Relaxed surfaces of Pd5Te2 (C2/m)

Miller indices refer to the conventional cell with roughly a = 14.1 Å, b = 5.9 Å, c = 6.7 Å, beta = 116.7°. A slab's termination, or an adsorbate's site, needn't be the most stable one. Unless it was free, the lattice is the bulk crystal's, which may come from another functional.

A (010) slab (30 Pd and 12 Te atoms), relaxed in RPBE with the first 14 atoms held:
42
Lattice="6.6623 0 0 0.32 12.7955 0 0 0 21.8453" pbc="T T F"
Pd 2.251 1.135 10.163
Te 4.937 1.615 10.163
Pd 5.435 4.879 10.163
Te 1.55 4.985 10.163
Te 5.433 7.81 10.163
Pd 1.547 7.917 10.163
Te 2.045 11.181 10.163
Pd 4.732 11.66 10.163
Pd 0 0 11.678
Pd 0.262 2.928 11.665
Pd 3.23 3.47 11.683
Pd 3.491 6.398 11.67
Pd 3.753 9.325 11.683
Pd 6.721 9.868 11.665
Te 1.702 1.503 7.011
Te 5.281 11.293 7.011
Te 5.164 4.763 7.291
Te 1.818 8.032 7.291
Pd 1.107 5.362 7.495
Pd 5.876 7.434 7.495
Pd 4.243 1.08 7.648
Pd 2.739 11.716 7.648
Pd 3.032 3.466 8.494
Pd 3.95 9.33 8.494
Pd 0 0 8.59
Pd 0.084 2.901 8.609
Pd 6.898 9.895 8.609
Pd 3.491 6.398 8.652
Pd 4.333 1.062 12.928
Pd 2.65 11.733 12.928
Te 5.207 4.95 13.224
Te 1.776 7.845 13.224
Pd 1.195 5.177 13.375
Pd 5.787 7.619 13.375
Te 1.752 1.644 13.487
Te 5.231 11.152 13.487
Pd 6.119 2.773 14.354
Pd 0.863 10.023 14.354
Pd 3.316 3.549 14.49
Pd 3.667 9.246 14.49
Pd 0 0 14.573
Pd 3.491 6.398 14.646

A (010) slab (30 Pd and 12 Te atoms), relaxed in RPBE with the first 22 atoms held:
42
Lattice="6.6623 0 0 0.32 12.7955 0 0 0 21.8453" pbc="T T F"
Te 1.702 1.503 5.761
Te 5.281 11.293 5.761
Te 5.164 4.763 6.041
Te 1.818 8.032 6.041
Pd 1.107 5.362 6.245
Pd 5.876 7.434 6.245
Pd 4.243 1.08 6.398
Pd 2.739 11.716 6.398
Pd 3.032 3.466 7.244
Pd 3.95 9.33 7.244
Pd 0 0 7.34
Pd 0.084 2.901 7.359
Pd 3.491 6.398 7.402
Pd 6.898 9.895 7.359
Pd 2.251 1.135 8.913
Te 4.937 1.615 8.913
Pd 5.435 4.879 8.913
Te 1.55 4.985 8.913
Te 5.433 7.81 8.913
Pd 1.547 7.917 8.913
Te 2.045 11.181 8.913
Pd 4.732 11.66 8.913
Pd 0.459 2.844 10.286
Pd 3.357 3.48 10.311
Pd 3.625 9.315 10.311
Pd 6.523 9.951 10.286
Pd 0 0 10.414
Pd 3.491 6.398 10.394
Pd 4.318 1.055 11.631
Pd 2.664 11.741 11.631
Te 5.214 4.976 11.936
Te 1.768 7.82 11.936
Pd 1.206 5.143 12.037
Pd 5.777 7.653 12.037
Te 1.769 1.608 12.265
Te 5.214 11.187 12.265
Pd 6.127 2.766 12.944
Pd 0.855 10.029 12.944
Pd 3.317 3.554 13.152
Pd 3.665 9.242 13.152
Pd 0 0 13.334
Pd 3.491 6.398 13.364

A (010) slab (30 Pd and 12 Te atoms), relaxed in RPBE with the first 20 atoms held:
42
Lattice="6.6623 0 0 0.32 12.7955 0 0 0 21.8453" pbc="T T F"
Pd 3.491 6.398 5.949
Pd 0 0 6.022
Pd 3.316 3.549 6.106
Pd 3.667 9.246 6.106
Pd 6.119 2.773 6.242
Pd 0.863 10.023 6.242
Te 1.752 1.644 7.109
Te 5.231 11.152 7.109
Pd 1.195 5.177 7.22
Pd 5.787 7.619 7.22
Te 5.207 4.95 7.372
Te 1.776 7.845 7.372
Pd 4.333 1.062 7.668
Pd 2.65 11.733 7.668
Pd 0 0 8.917
Pd 0.262 2.928 8.93
Pd 3.23 3.47 8.913
Pd 3.491 6.398 8.926
Pd 3.753 9.325 8.913
Pd 6.721 9.868 8.93
Te 4.933 1.636 10.309
Te 2.05 11.16 10.309
Pd 2.239 1.129 10.423
Pd 5.374 4.857 10.446
Te 1.531 4.978 10.388
Te 5.451 7.818 10.388
Pd 1.608 7.938 10.446
Pd 4.743 11.666 10.423
Pd 0 0 11.964
Pd 6.708 2.889 11.973
Pd 3.491 6.398 11.951
Pd 0.274 9.907 11.973
Pd 3.007 3.482 12.076
Pd 3.975 9.313 12.076
Pd 4.233 1.087 12.829
Pd 2.749 11.709 12.829
Pd 1.091 5.358 13.066
Pd 5.891 7.438 13.066
Te 5.156 4.76 13.297
Te 1.827 8.036 13.297
Te 1.701 1.489 13.529
Te 5.281 11.307 13.529

A (010) slab with O2H added as an adsorbate (1 H, 2 O, 30 Pd and 12 Te atoms), relaxed in RPBE with the first 22 atoms held:
45
Lattice="6.6623 0 0 0.32 12.7955 0 0 0 21.8453" pbc="T T F"
Te 1.702 1.503 5.761
Te 5.281 11.293 5.761
Te 5.164 4.763 6.041
Te 1.818 8.032 6.041
Pd 1.107 5.362 6.245
Pd 5.876 7.434 6.245
Pd 4.243 1.08 6.398
Pd 2.739 11.716 6.398
Pd 3.032 3.466 7.244
Pd 3.95 9.33 7.244
Pd 0 0 7.34
Pd 0.084 2.901 7.359
Pd 3.491 6.398 7.402
Pd 6.898 9.895 7.359
Pd 2.251 1.135 8.913
Te 4.937 1.615 8.913
Pd 5.435 4.879 8.913
Te 1.55 4.985 8.913
Te 5.433 7.81 8.913
Pd 1.547 7.917 8.913
Te 2.045 11.181 8.913
Pd 4.732 11.66 8.913
Pd 0.429 2.876 10.344
Pd 3.329 3.467 10.343
Pd 3.676 9.317 10.337
Pd 6.584 9.976 10.304
Pd 6.645 0.056 10.439
Pd 3.48 6.383 10.384
Pd 4.005 0.794 11.362
Pd 2.402 11.513 11.79
Te 5.157 4.896 11.903
Te 1.686 7.773 11.9
Pd 1.151 5.099 11.984
Pd 5.682 7.566 12.026
Te 5.041 11.041 12.22
Te 1.573 1.481 12.292
Pd 5.832 2.499 12.865
Pd 0.611 9.82 13.088
Pd 3.105 3.475 13.159
Pd 3.516 9.125 13.219
Pd 3.397 6.3 13.334
Pd 6.814 12.59 13.346
O 4.518 2.862 14.667
O 4.17 1.642 15.42
H 3.659 2.04 16.152
